Relaxed point defects in ZnSnN2 (Pmc21)

Each is one defect in a periodic cell, named by the atoms that it adds and removes. Nearby atoms may have rearranged, and its site needn't be the most stable one. Unless it was free, the lattice is the bulk crystal's, which may come from another functional.

One Zn vacancy (N32Sn16Zn15, charge -1, atomic moments summing to 0.8 μB), relaxed in r2SCAN+rVV10:
63
Lattice="-6.7328 5.8028 5.4585 -6.7328 5.8028 -5.4585 -6.7328 -5.8028 5.4585" pbc="T T T"
N -8.415 4.839 -3.378
Sn -8.386 6.833 -2.763
Zn -10.098 3.886 -2.728
Zn -6.733 3.882 -2.728
N -11.614 0.888 -0.685
N -1.852 0.888 -0.684
N -8.399 0.979 -0.661
N -5.067 0.978 -0.661
N -10.096 3.84 -0.685
N -6.733 3.835 -0.684
N -8.418 6.767 -0.669
N -11.76 6.768 -0.626
Zn -10.093 1.945 0.01
Zn -6.733 1.938 0.014
Zn -3.373 1.945 0.011
Sn -11.817 4.762 0.004
Sn -8.419 4.817 0
Zn -10.081 7.721 -0.001
N -10.086 1.971 2.044
N -3.38 1.97 2.045
N -13.465 7.776 2.038
N -10.089 7.784 2.039
N -11.784 -0.963 2.08
N -8.429 -0.956 2.062
N -5.037 -0.956 2.062
N -13.466 2.01 2.106
N -6.733 1.954 2.055
N -15.158 4.846 2.082
N -11.773 4.846 2.082
N -8.41 4.845 2.069
Zn -10.101 -1.917 2.73
Zn -6.733 -1.923 2.714
Sn -11.812 1.031 2.695
Zn -13.466 3.872 2.72
Zn -10.089 3.879 2.727
Zn -6.733 3.874 2.717
Sn -15.157 6.812 2.717
Sn -11.773 6.812 2.717
Sn -8.403 6.816 2.747
Sn -8.421 0.993 2.765
Sn -5.044 0.993 2.765
N -6.732 -1.868 4.68
N -10.102 -1.963 4.773
N -11.78 0.964 4.789
N -8.438 0.965 4.832
N -16.822 3.815 4.769
N -10.109 3.815 4.769
N -6.733 3.824 4.764
N -13.466 3.857 4.78
Zn -13.465 1.928 5.421
Sn -11.779 -0.986 5.459
Sn -8.38 -1.041 5.462
Zn -10.117 1.918 5.457
Zn -6.733 1.91 5.45
Sn -18.515 4.781 5.471
Sn -15.156 4.807 5.458
Sn -11.776 4.807 5.458
Sn -8.417 4.781 5.471
N -11.789 -0.959 7.528
N -13.465 1.97 7.476
N -10.108 1.981 7.497
Zn -10.11 -1.924 8.186
Sn -11.794 1.013 8.206

One interstitial N atom (N33Sn16Zn16, charge +1), loosely relaxed in r2SCAN+rVV10:
65
Lattice="-6.7328 5.8028 5.4585 -6.7328 5.8028 -5.4585 -6.7328 -5.8028 5.4585" pbc="T T T"
N -8.416 4.809 -3.517
Zn -6.767 3.83 -2.813
Sn -8.419 6.763 -2.818
N -11.796 0.937 -0.659
N -5.037 0.938 -0.661
N -1.686 1.002 -0.651
N -10.1 3.785 -0.725
N -6.727 3.786 -0.729
N -8.414 6.762 -0.732
N -8.415 0.937 -0.64
N -11.767 6.727 -0.644
Sn -8.412 4.79 -0.173
Zn -13.444 1.92 0.016
Zn -10.103 1.886 -0.02
Zn -6.727 1.889 -0.026
Zn -3.395 1.922 0.016
Sn -11.769 4.762 -0.005
Zn -13.455 7.662 0.03
Zn -10.09 7.715 -0.047
N -10.144 1.872 2.017
N -6.692 1.875 2.014
N -13.46 1.959 2.035
N -3.377 1.961 2.035
N -8.403 5.179 1.971
N -13.467 7.709 2.05
N -10.151 7.83 1.997
N -11.804 -1.004 2.086
N -8.413 -0.981 2.09
N -5.022 -1.003 2.087
N -15.145 4.807 2.061
N -11.763 4.81 2.069
Zn -3.33 -1.98 2.647
Zn -10.128 -1.884 2.737
Zn -6.695 -1.884 2.738
Sn -11.829 0.934 2.748
Sn -5.008 0.934 2.748
Sn -8.416 0.996 2.733
Zn -16.803 3.858 2.724
Zn -13.486 3.858 2.723
Sn -15.146 6.757 2.749
Sn -11.77 6.781 2.735
Sn -8.413 7.152 2.795
Zn -10.397 3.627 2.861
Zn -6.422 3.622 2.863
N -8.41 4.301 2.874
N -10.1 -1.985 4.766
N -6.73 -1.985 4.767
N -11.797 0.925 4.813
N -8.419 0.955 4.8
N -16.819 3.823 4.758
N -13.475 3.827 4.756
N -10.183 3.763 4.826
N -6.646 3.759 4.828
Sn -8.414 4.764 5.264
Zn -13.47 1.92 5.41
Sn -11.794 -1.039 5.454
Sn -8.415 -1.015 5.452
Zn -10.113 1.864 5.486
Sn -18.476 4.79 5.49
Sn -15.147 4.776 5.476
Sn -11.819 4.792 5.491
N -11.793 -0.993 7.529
N -10.094 1.904 7.507
N -13.408 2.03 7.455
Sn -11.792 0.978 8.194

One interstitial N atom (N33Sn16Zn16, charge +3), loosely relaxed in r2SCAN+rVV10:
65
Lattice="-6.7328 5.8028 5.4585 -6.7328 5.8028 -5.4585 -6.7328 -5.8028 5.4585" pbc="T T T"
N -8.413 4.856 -3.314
Sn -8.414 6.92 -2.85
Zn -6.668 3.791 -2.811
N -8.416 6.808 -0.763
N -11.775 0.947 -0.652
N -10.139 3.768 -0.714
N -6.69 3.767 -0.714
N -8.418 0.938 -0.637
N -5.056 0.95 -0.649
N -1.682 0.961 -0.568
Sn -8.413 4.79 -0.63
N -11.769 6.733 -0.636
Zn -13.387 1.934 0.023
Zn -10.086 1.883 0.011
Zn -6.753 1.882 0.012
Zn -3.438 1.936 0.023
Sn -11.787 4.774 0.016
Zn -13.47 7.662 0.016
Zn -10.095 7.704 -0.029
N -8.413 5.06 1.811
N -10.129 1.889 2.049
N -13.411 1.994 2.025
N -3.418 1.994 2.026
N -13.466 7.713 2.036
N -10.124 7.779 2.016
N -11.783 -1.002 2.07
N -8.413 -1.001 2.079
N -5.042 -1.002 2.071
N -6.705 1.889 2.05
N -15.145 4.812 2.078
N -11.772 4.826 2.08
N -8.411 4.101 2.433
Zn -3.422 -2.009 2.648
Zn -10.121 -1.88 2.737
Zn -6.703 -1.881 2.737
Zn -16.801 3.883 2.74
Zn -13.486 3.883 2.739
Sn -11.818 0.927 2.76
Sn -5.014 0.928 2.759
Sn -8.417 0.958 2.751
Sn -15.15 6.766 2.752
Sn -11.787 6.78 2.754
Zn -10.51 3.602 2.911
Zn -6.314 3.601 2.912
N -10.095 -1.986 4.761
N -6.734 -1.988 4.761
N -11.797 0.932 4.824
N -8.417 0.943 4.81
N -16.83 3.806 4.768
N -13.465 3.811 4.767
N -10.114 3.81 4.83
N -6.715 3.806 4.831
Zn -13.471 1.91 5.428
Sn -11.776 -1.027 5.475
Sn -8.414 -1.02 5.473
Zn -10.095 1.867 5.472
Sn -18.478 4.799 5.474
Sn -15.149 4.772 5.465
Sn -11.816 4.802 5.474
Sn -8.413 4.765 5.497
N -11.786 -0.979 7.539
N -10.097 1.913 7.492
N -13.44 1.976 7.474
Sn -11.776 0.977 8.209
Sn -15.148 1.452 8.386

One interstitial N atom (N33Sn16Zn16, charge +2, atomic moments summing to 0.7 μB), loosely relaxed in r2SCAN+rVV10:
65
Lattice="-6.7328 5.8028 5.4585 -6.7328 5.8028 -5.4585 -6.7328 -5.8028 5.4585" pbc="T T T"
N -8.413 4.826 -3.387
Zn -6.717 3.808 -2.797
Sn -8.416 6.842 -2.814
N -11.788 0.942 -0.651
N -10.126 3.779 -0.717
N -6.705 3.78 -0.716
N -8.413 6.799 -0.737
N -8.421 0.939 -0.636
N -5.051 0.949 -0.65
N -1.687 0.948 -0.622
N -11.772 6.731 -0.641
Sn -8.415 4.799 -0.389
Zn -13.429 1.919 0.015
Zn -10.098 1.888 -0.001
Zn -6.746 1.89 -0.001
Zn -3.41 1.924 0.015
Sn -11.785 4.769 0.007
Zn -13.465 7.666 0.021
Zn -10.1 7.71 -0.034
N -8.41 5.136 1.821
N -10.133 1.886 2.039
N -6.701 1.892 2.04
N -13.439 1.971 2.028
N -3.391 1.973 2.029
N -13.467 7.714 2.041
N -10.135 7.791 2.013
N -11.793 -1.007 2.078
N -8.413 -0.996 2.084
N -5.037 -1 2.077
N -15.141 4.812 2.07
N -11.77 4.817 2.077
N -8.41 4.21 2.574
Zn -3.382 -1.983 2.66
Zn -10.123 -1.895 2.734
Zn -6.7 -1.893 2.736
Sn -8.415 0.972 2.744
Zn -16.793 3.867 2.73
Zn -13.484 3.866 2.729
Sn -11.781 6.78 2.749
Sn -11.821 0.929 2.752
Sn -5.011 0.934 2.752
Sn -15.148 6.764 2.753
Sn -8.413 7.151 2.844
Zn -10.451 3.622 2.881
Zn -6.365 3.628 2.879
N -10.096 -1.991 4.763
N -6.735 -1.993 4.764
N -11.792 0.933 4.818
N -8.419 0.947 4.808
N -16.827 3.813 4.762
N -13.466 3.822 4.76
N -10.133 3.802 4.82
N -6.696 3.793 4.82
Zn -13.461 1.922 5.424
Sn -8.413 4.758 5.44
Sn -11.779 -1.03 5.463
Sn -8.416 -1.02 5.463
Zn -10.101 1.876 5.479
Sn -18.482 4.794 5.48
Sn -15.148 4.774 5.469
Sn -11.813 4.802 5.48
N -11.777 -0.983 7.534
N -10.095 1.919 7.501
N -13.426 1.991 7.471
Sn -11.78 0.98 8.207

One interstitial Sn atom (N32Sn17Zn16, charge +4), loosely relaxed in r2SCAN+rVV10:
65
Lattice="-6.7328 5.8028 5.4585 -6.7328 5.8028 -5.4585 -6.7328 -5.8028 5.4585" pbc="T T T"
N -8.434 4.952 -3.441
Zn -6.777 3.95 -2.759
Sn -8.33 6.856 -2.586
Zn -3.369 2.256 -1.077
N -10.097 3.869 -0.757
N -4.978 0.993 -0.706
N -1.753 0.993 -0.705
N -11.815 1.083 -0.717
N -8.379 1.084 -0.718
N -6.701 3.891 -0.741
N -11.793 6.786 -0.543
N -8.4 6.787 -0.542
Zn -10.097 1.978 -0.067
Zn -10.097 7.767 -0.08
Zn -6.671 1.991 -0.043
Sn -11.774 4.776 -0.026
Sn -8.421 4.777 -0.024
Zn -3.358 0.958 0.715
N -5.027 -0.853 2.019
N -11.859 -0.816 1.956
N -8.334 -0.816 1.956
N -13.504 2.041 1.985
N -10.097 2.034 1.962
N -6.69 2.041 1.985
N -11.78 4.828 2.04
N -8.414 4.829 2.042
N -15.171 4.935 2.038
N -13.474 7.869 2.011
N -10.098 7.848 2.161
N -3.364 1.987 2.299
Sn -10.096 -1.688 2.451
Zn -13.509 3.933 2.649
Zn -6.684 3.933 2.649
Sn -11.884 6.765 2.624
Sn -8.312 6.766 2.625
Zn -6.684 -1.854 2.699
Zn -3.363 -1.842 2.683
Sn -11.8 1.18 2.695
Sn -8.394 1.179 2.695
Zn -10.097 3.92 2.701
Sn -15.178 6.922 2.677
Sn -5.131 1.052 2.871
N -10.097 -1.646 4.563
N -6.761 -1.914 4.717
N -13.488 3.868 4.682
N -10.097 3.872 4.72
N -6.704 3.866 4.682
N -11.799 1.079 4.752
N -8.395 1.078 4.752
N -16.829 3.902 4.833
Sn -18.548 4.927 5.304
Sn -15.109 4.928 5.305
Zn -6.791 -3.813 5.415
Sn -11.832 -0.856 5.44
Sn -8.362 -0.857 5.439
Zn -13.463 2.001 5.45
Zn -10.097 1.976 5.404
Zn -6.73 2 5.449
Sn -11.818 4.754 5.405
Sn -8.375 4.751 5.404
N -10.097 2.083 7.422
N -11.755 -0.868 7.498
N -13.454 2.066 7.47
Zn -10.096 -1.853 8.142
Sn -11.749 1.119 8.136

One interstitial Sn atom (N32Sn17Zn16, charge +2), loosely relaxed in r2SCAN+rVV10:
65
Lattice="-6.7328 5.8028 5.4585 -6.7328 5.8028 -5.4585 -6.7328 -5.8028 5.4585" pbc="T T T"
N -8.413 4.894 -3.407
Zn -6.723 3.977 -2.833
Sn -8.416 6.865 -2.78
N -11.844 0.944 -0.754
N -8.416 0.944 -0.781
N -4.99 0.947 -0.753
Zn -10.245 2.026 -0.809
Zn -6.591 2.028 -0.805
N -10.121 3.991 -0.803
N -6.707 3.993 -0.802
N -8.416 6.878 -0.717
N -1.684 1.022 -0.627
N -11.785 6.792 -0.612
Sn -8.415 4.955 -0.062
Zn -13.435 1.918 -0.007
Zn -3.399 1.92 -0.007
Sn -11.808 4.811 -0.019
Zn -10.094 7.769 -0.022
Zn -13.413 7.778 0.071
Sn -8.419 2.4 1.011
N -13.42 1.98 2.024
N -3.411 1.982 2.024
N -11.762 4.762 2.048
N -10.073 7.782 1.998
N -8.413 -1.023 2.118
N -11.738 -0.928 2.072
N -5.089 -0.924 2.072
N -8.414 4.899 2.066
N -15.149 4.697 2.191
N -13.419 7.775 2.163
N -9.934 1.881 2.41
N -6.898 1.881 2.407
Sn -15.149 6.718 2.522
Zn -3.372 -1.821 2.624
Sn -11.689 6.729 2.626
Zn -10.116 -1.96 2.717
Zn -6.708 -1.959 2.718
Sn -11.769 1.009 2.77
Sn -5.063 1.011 2.769
Zn -16.881 3.845 2.797
Zn -13.416 3.843 2.795
Zn -10.104 3.913 2.836
Zn -6.726 3.908 2.835
Sn -8.415 6.858 2.768
Sn -8.415 0.697 3.237
N -10.101 -1.986 4.75
N -6.727 -1.987 4.751
N -11.782 0.991 4.849
N -16.832 3.871 4.805
N -13.464 3.874 4.804
N -10.103 3.867 4.839
N -6.728 3.863 4.84
N -8.418 0.848 5.262
Sn -11.752 -0.991 5.439
Zn -13.472 1.971 5.436
Zn -10.155 1.981 5.529
Sn -18.497 4.839 5.481
Sn -15.148 4.817 5.492
Sn -11.8 4.843 5.48
Sn -8.415 4.859 5.458
Sn -8.415 -1.234 5.619
N -11.802 -1.042 7.507
N -13.49 1.981 7.456
N -10.146 1.975 7.622
Sn -11.875 0.925 8.083

One interstitial Sn atom (N32Sn17Zn16, charge +3, atomic moments summing to 0.8 μB), loosely relaxed in r2SCAN+rVV10:
65
Lattice="-6.7328 5.8028 5.4585 -6.7328 5.8028 -5.4585 -6.7328 -5.8028 5.4585" pbc="T T T"
N -8.414 4.893 -3.378
Zn -6.729 3.966 -2.801
Sn -8.416 6.887 -2.81
N -11.874 0.925 -0.753
N -4.959 0.924 -0.753
Zn -10.286 1.987 -0.788
Zn -6.545 1.989 -0.785
N -8.415 0.997 -0.71
N -10.073 3.942 -0.724
N -6.755 3.944 -0.726
N -8.418 6.945 -0.746
N -1.684 0.978 -0.643
N -11.788 6.783 -0.636
Sn -8.414 5.049 -0.096
Zn -3.379 1.917 -0.02
Sn -11.808 4.804 -0.02
Zn -10.116 7.797 -0.034
Zn -13.413 7.763 0.08
Sn -8.418 2.471 0.985
N -13.417 1.995 2.007
N -3.415 1.998 2.009
N -11.766 4.762 2.044
N -8.414 4.819 2.013
N -10.063 7.764 1.988
N -8.414 -1.019 2.129
N -11.749 -0.938 2.095
N -5.081 -0.936 2.095
N -15.146 4.733 2.199
N -13.415 7.778 2.177
N -9.926 1.908 2.34
N -6.905 1.911 2.339
Sn -15.148 6.743 2.561
Sn -11.683 6.722 2.624
Zn -10.109 -1.971 2.723
Zn -6.719 -1.973 2.723
Zn -3.367 -1.832 2.657
Sn -11.766 1.016 2.744
Sn -5.066 1.019 2.744
Zn -16.871 3.859 2.794
Zn -13.422 3.854 2.793
Zn -6.695 3.915 2.85
Sn -8.417 6.814 2.754
Zn -10.131 3.913 2.852
Sn -8.415 0.722 3.203
N -10.097 -1.989 4.753
N -6.731 -1.987 4.753
N -11.782 0.98 4.823
N -10.102 3.842 4.846
N -6.728 3.842 4.844
N -16.831 3.897 4.804
N -13.466 3.897 4.803
N -8.418 0.861 5.221
Zn -6.722 -3.884 5.437
Sn -11.753 -0.999 5.437
Zn -13.454 1.995 5.424
Zn -10.156 1.959 5.54
Sn -18.507 4.826 5.496
Sn -15.148 4.825 5.513
Sn -11.789 4.826 5.496
Sn -8.415 4.826 5.479
Sn -8.414 -1.205 5.617
N -13.502 1.96 7.446
N -11.794 -1.038 7.501
N -10.149 1.977 7.638
Sn -11.881 0.92 8.082

N in place of one Zn atom (N33Sn16Zn15, charge +1), loosely relaxed in r2SCAN+rVV10:
64
Lattice="-6.7328 5.8028 5.4585 -6.7328 5.8028 -5.4585 -6.7328 -5.8028 5.4585" pbc="T T T"
N -8.403 4.86 -3.409
Sn -8.443 6.828 -2.826
Zn -6.735 3.878 -2.749
N -8.387 6.788 -0.755
N -11.528 0.867 -0.703
N -1.864 0.911 -0.668
N -10.086 3.841 -0.71
N -6.736 3.824 -0.715
N -8.365 0.958 -0.636
N -5.081 0.954 -0.64
N -11.814 6.696 -0.644
Zn -10.035 1.941 -0.009
Zn -6.725 1.932 0.017
Zn -3.422 1.94 -0.01
Sn -8.396 4.827 -0.033
Zn -10.087 7.692 -0.016
Sn -11.726 4.767 0.088
N -13.457 2.233 0.307
N -13.481 2.222 1.743
N -11.8 -0.946 2.046
N -10.069 1.992 2.03
N -3.404 1.991 2.032
N -8.411 4.858 2.034
N -13.467 7.775 2.034
N -10.096 7.779 2.014
N -8.399 -0.988 2.087
N -5.073 -0.985 2.091
N -6.735 1.967 2.057
N -15.199 4.873 2.14
N -11.749 4.861 2.133
Zn -6.735 -1.996 2.633
Sn -11.766 1.025 2.622
Zn -10.1 -1.926 2.708
Zn -3.37 -1.925 2.706
Sn -8.407 0.981 2.736
Sn -5.065 0.984 2.741
Zn -10.053 3.887 2.746
Zn -6.734 3.887 2.691
Zn -13.478 4.006 2.759
Sn -11.775 6.844 2.756
Sn -8.423 6.807 2.766
Sn -15.164 6.853 2.762
N -10.115 -1.96 4.749
N -11.812 0.989 4.695
N -6.735 3.813 4.736
N -8.388 0.897 4.809
N -16.836 3.775 4.776
N -13.467 3.83 4.764
N -10.092 3.794 4.774
N -6.745 -2.322 5.158
Sn -11.807 -0.973 5.416
Zn -13.465 1.928 5.441
Zn -10.108 1.896 5.431
Sn -18.519 4.78 5.428
Sn -15.167 4.789 5.447
Sn -8.408 4.793 5.433
Zn -6.737 1.919 5.463
Sn -11.769 4.789 5.452
Sn -8.479 -1.028 5.553
N -11.795 -0.948 7.48
N -13.465 1.933 7.489
N -10.104 1.985 7.46
Zn -10.155 -1.915 8.206
Sn -11.769 1 8.214

N in place of one Zn atom (N33Sn16Zn15, charge +3), loosely relaxed in r2SCAN+rVV10:
64
Lattice="-6.7328 5.8028 5.4585 -6.7328 5.8028 -5.4585 -6.7328 -5.8028 5.4585" pbc="T T T"
N -8.411 4.822 -3.346
Zn -6.716 3.851 -2.71
Sn -8.515 6.773 -2.74
N -11.627 0.903 -0.668
N -8.336 0.925 -0.663
N -5 0.937 -0.664
N -10.085 3.8 -0.696
N -6.76 3.827 -0.679
N -8.395 6.767 -0.69
N -11.834 6.615 -0.609
Zn -10.018 1.884 -0.047
Zn -6.702 1.916 -0.002
Sn -8.423 4.808 0.031
Zn -13.459 7.702 0.005
Zn -10.103 7.662 0.011
Zn -3.537 2.034 0.065
Sn -11.78 4.642 0.067
N -13.694 2.061 1.588
N -11.816 -0.964 2.026
N -10.062 2.014 1.997
N -6.73 1.967 2.039
N -13.441 7.763 2.034
N -8.423 -0.993 2.065
N -5.069 -1.004 2.102
N -3.437 1.957 2.054
N -15.185 4.834 2.08
N -11.782 4.784 2.109
N -8.402 4.908 2.137
N -10.08 7.762 2.071
Zn -6.752 -1.975 2.587
Sn -11.74 1.007 2.558
Zn -3.374 -1.965 2.726
Zn -10.126 -1.92 2.701
Sn -8.408 0.984 2.695
Zn -13.501 3.941 2.715
Zn -10.053 3.888 2.749
Zn -6.714 3.882 2.691
Sn -15.137 6.824 2.733
Sn -11.772 6.776 2.722
Sn -8.347 6.897 2.739
Sn -5.099 0.955 2.776
N -11.79 1.029 4.642
N -10.165 -1.953 4.738
N -13.445 3.812 4.723
N -6.712 3.822 4.736
N -8.391 0.931 4.774
N -16.819 3.731 4.759
N -10.027 3.912 4.779
N -6.905 -2.428 5.03
N -8.108 -4.488 5.059
Sn -11.844 -0.927 5.411
Zn -13.446 1.923 5.413
Zn -10.096 1.948 5.405
Sn -18.473 4.781 5.404
Sn -15.153 4.758 5.425
Sn -8.546 -0.979 5.494
Sn -11.771 4.783 5.468
Sn -8.326 4.76 5.538
N -7.271 -3.597 5.693
N -10.077 1.965 7.436
N -11.783 -0.944 7.475
N -13.4 1.954 7.461
Zn -10.149 -1.931 8.186
Sn -11.727 0.993 8.228

N in place of one Zn atom (N33Sn16Zn15, charge -1), loosely relaxed in r2SCAN+rVV10:
64
Lattice="-6.7328 5.8028 5.4585 -6.7328 5.8028 -5.4585 -6.7328 -5.8028 5.4585" pbc="T T T"
N -8.433 4.845 -3.368
Zn -10.136 3.894 -2.696
Zn -6.733 3.903 -2.733
Sn -8.396 6.832 -2.748
N -11.487 0.817 -0.763
N -1.976 0.818 -0.761
N -6.733 3.854 -0.695
N -8.434 6.746 -0.665
N -8.387 1.037 -0.614
N -5.078 1.036 -0.614
N -10.231 3.898 -0.65
N -11.774 6.837 -0.632
Zn -10.116 1.981 0.013
Zn -6.733 1.973 0.045
Zn -3.348 1.982 0.012
Sn -8.458 4.794 -0.019
Zn -10.068 7.725 0.011
Zn -13.465 7.784 0.004
Sn -11.947 4.885 0.092
N -10.095 1.974 2.049
N -3.371 1.975 2.047
N -8.425 4.792 2.04
N -13.465 7.798 2.045
N -10.094 7.807 2.038
N -11.767 -0.957 2.089
N -8.399 -0.947 2.084
N -5.068 -0.947 2.085
N -6.733 1.972 2.076
N -13.466 2.061 2.238
N -15.175 4.899 2.167
N -11.758 4.898 2.168
Zn -6.734 -2.004 2.408
Sn -11.805 1.029 2.712
Zn -16.832 3.875 2.749
Zn -10.101 3.874 2.75
Zn -6.733 3.884 2.717
Sn -8.447 6.749 2.703
Zn -10.064 -1.909 2.761
Sn -8.422 1.019 2.763
Sn -5.043 1.019 2.761
Zn -13.467 3.938 2.81
Sn -15.158 6.874 2.78
Sn -11.774 6.874 2.78
N -6.735 -2.85 4.422
N -9.969 -1.905 4.806
N -11.764 0.943 4.794
N -8.424 1.034 4.827
N -16.811 3.797 4.79
N -10.122 3.797 4.791
N -6.734 3.869 4.763
N -13.466 3.881 4.861
N -6.731 -3.807 5.058
Sn -11.74 -1.01 5.439
Zn -13.466 1.904 5.379
Sn -15.179 4.861 5.45
Zn -10.131 1.921 5.47
Sn -18.496 4.786 5.471
Sn -8.437 4.786 5.473
Sn -11.754 4.861 5.451
Sn -8.255 -0.918 5.55
N -13.466 1.855 7.418
N -11.775 -1.011 7.498
N -10.105 2.005 7.498
Sn -11.753 0.946 8.161

N in place of one Zn atom (N33Sn16Zn15, charge +2, atomic moments summing to 0.8 μB), loosely relaxed in r2SCAN+rVV10:
64
Lattice="-6.7328 5.8028 5.4585 -6.7328 5.8028 -5.4585 -6.7328 -5.8028 5.4585" pbc="T T T"
N -8.41 4.839 -3.356
Zn -6.722 3.86 -2.716
Sn -8.51 6.797 -2.749
N -11.626 0.894 -0.672
N -8.334 0.927 -0.663
N -4.992 0.945 -0.663
N -10.083 3.802 -0.699
N -6.759 3.835 -0.68
N -8.397 6.769 -0.693
N -11.842 6.603 -0.605
Zn -10.019 1.886 -0.045
Zn -6.693 1.924 -0.001
Sn -8.427 4.813 0.03
Zn -13.469 7.702 0.008
Zn -10.103 7.652 0.018
Zn -3.482 2.022 0.055
Sn -11.8 4.619 0.055
N -13.659 2.031 1.615
N -11.807 -0.969 2.026
N -10.07 2.008 1.999
N -6.739 1.961 2.043
N -13.443 7.763 2.039
N -8.417 -0.997 2.067
N -5.07 -1.003 2.099
N -3.45 1.958 2.062
N -15.191 4.837 2.086
N -11.789 4.78 2.103
N -8.406 4.906 2.133
N -10.071 7.752 2.077
Sn -11.782 1.022 2.525
Zn -6.748 -1.981 2.603
Zn -3.364 -1.957 2.717
Zn -10.127 -1.923 2.706
Sn -8.422 0.982 2.703
Zn -13.511 3.925 2.709
Zn -10.059 3.887 2.749
Zn -6.719 3.88 2.692
Sn -15.142 6.818 2.731
Sn -11.77 6.772 2.721
Sn -5.103 0.956 2.78
Sn -8.34 6.888 2.778
N -11.798 1.036 4.624
N -10.168 -1.944 4.741
N -13.441 3.815 4.726
N -6.713 3.816 4.741
N -8.399 0.925 4.779
N -16.814 3.728 4.762
N -10.017 3.923 4.782
N -6.904 -2.403 5.034
N -8.179 -4.477 5.072
Sn -11.836 -0.918 5.401
Zn -13.448 1.922 5.417
Zn -10.094 1.952 5.394
Sn -18.471 4.772 5.408
Sn -15.15 4.759 5.428
Sn -8.522 -1.003 5.492
Sn -11.765 4.791 5.465
Sn -8.316 4.815 5.52
N -7.212 -3.631 5.682
N -10.078 1.969 7.435
N -11.79 -0.942 7.471
N -13.405 1.949 7.463
Zn -10.153 -1.929 8.183
Sn -11.728 0.993 8.224

N in place of one Zn atom (N33Sn16Zn15, charge -2, atomic moments summing to 0.7 μB), loosely relaxed in r2SCAN+rVV10:
64
Lattice="-6.7328 5.8028 5.4585 -6.7328 5.8028 -5.4585 -6.7328 -5.8028 5.4585" pbc="T T T"
N -8.472 4.806 -3.366
Zn -6.771 3.883 -2.751
Sn -8.243 6.84 -2.741
N -1.806 0.888 -0.673
N -10.11 3.818 -0.68
N -6.742 3.791 -0.705
N -11.804 6.8 -0.656
N -5.069 0.949 -0.605
N -8.363 0.965 -0.609
N -8.449 6.704 -0.608
Zn -10.125 1.911 0.032
Zn -6.723 1.917 0.048
Zn -3.345 1.895 0.043
N -12.954 2.693 -0.016
Sn -8.41 4.763 0.012
Zn -10.069 7.666 0.035
Sn -11.705 4.879 0.054
N -13.197 2.511 1.255
N -11.804 -0.976 2.075
N -8.422 -0.988 2.071
N -5.095 -0.984 2.077
N -10.146 1.936 2.063
N -6.753 1.934 2.081
N -3.339 1.92 2.074
N -8.431 4.794 2.081
N -15.22 4.88 2.142
N -11.758 4.908 2.109
N -13.495 7.753 2.056
N -10.105 7.783 2.069
Sn -12.003 1.073 2.601
Zn -6.756 -1.974 2.727
Zn -10.115 -1.912 2.736
Zn -3.403 -1.933 2.726
Sn -8.465 0.977 2.74
Sn -5.036 0.988 2.731
Zn -6.752 3.848 2.738
Zn -13.491 3.956 2.687
Zn -10.111 3.838 2.751
Sn -15.205 6.848 2.791
Sn -8.432 6.767 2.775
Sn -11.789 6.857 2.792
N -13.484 3.806 4.722
N -18.121 6.472 4.682
N -10.124 -1.995 4.781
N -6.733 -1.879 4.827
N -8.44 0.931 4.814
N -11.806 0.954 4.753
N -16.806 3.712 4.792
N -10.121 3.793 4.783
N -6.767 3.79 4.776
Sn -11.813 -0.997 5.426
Zn -13.492 1.88 5.449
Zn -10.152 1.896 5.441
Sn -15.177 4.781 5.443
Sn -8.496 -1.001 5.543
Zn -6.777 1.902 5.475
Sn -18.507 4.692 5.465
Sn -11.799 4.767 5.456
Sn -8.436 4.799 5.483
N -11.813 -1.018 7.493
N -13.479 1.936 7.512
N -10.141 1.969 7.48
Zn -10.143 -1.977 8.216
Sn -11.798 0.944 8.216

N in place of one Sn atom (N33Sn15Zn16, charge -1), loosely relaxed in r2SCAN+rVV10:
64
Lattice="-6.7328 5.8028 5.4585 -6.7328 5.8028 -5.4585 -6.7328 -5.8028 5.4585" pbc="T T T"
N -8.42 4.836 -3.435
Zn -10.1 3.845 -2.697
Zn -6.767 3.913 -2.681
Sn -8.426 6.782 -2.748
N -9.955 3.735 -0.784
N -11.784 0.928 -0.66
N -5.055 0.966 -0.697
N -8.413 6.758 -0.675
N -8.415 0.942 -0.624
N -1.693 0.942 -0.626
N -6.707 3.837 -0.647
N -11.784 6.538 -0.285
Zn -6.722 1.927 0.025
Zn -3.388 1.925 0.023
Zn -13.424 1.987 -0.021
Zn -10.145 1.989 -0.019
Sn -8.466 4.767 -0.018
Zn -9.997 7.733 0.08
N -11.775 5.274 0.234
N -11.769 5.118 1.571
N -8.423 -0.963 2.031
N -5.053 -1.033 2.047
N -13.464 1.96 2.029
N -10.109 1.964 2.03
N -11.788 -0.977 2.077
N -6.665 1.902 2.113
N -3.44 1.9 2.111
N -15.151 4.855 2.076
N -8.417 4.854 2.076
N -13.523 7.828 2.08
N -10.048 7.831 2.08
Zn -13.509 3.86 2.63
Zn -10.085 3.876 2.609
Sn -11.786 0.99 2.722
Sn -8.415 0.986 2.714
Zn -6.723 3.846 2.715
Sn -11.785 6.919 2.692
Zn -6.74 -1.955 2.764
Zn -10.077 -1.888 2.78
Sn -15.184 6.822 2.772
Sn -8.389 6.822 2.77
Sn -5.053 0.83 2.913
N -6.867 -2.062 4.681
N -13.438 3.84 4.679
N -10.137 3.841 4.67
N -10.126 -1.967 4.814
N -11.787 0.961 4.786
N -8.425 0.956 4.787
N -16.844 3.782 4.766
N -6.724 3.78 4.765
Sn -8.366 -1.037 5.44
Zn -13.459 1.926 5.419
Zn -10.115 1.926 5.415
Sn -15.144 4.777 5.431
Sn -11.785 4.814 5.447
Sn -8.429 4.774 5.422
Sn -11.783 -0.993 5.49
Zn -6.835 1.927 5.537
Sn -18.518 4.781 5.464
N -13.46 1.945 7.445
N -10.111 1.942 7.442
N -11.783 -0.968 7.561
Zn -10.112 -1.961 8.174
Sn -11.785 1.009 8.19
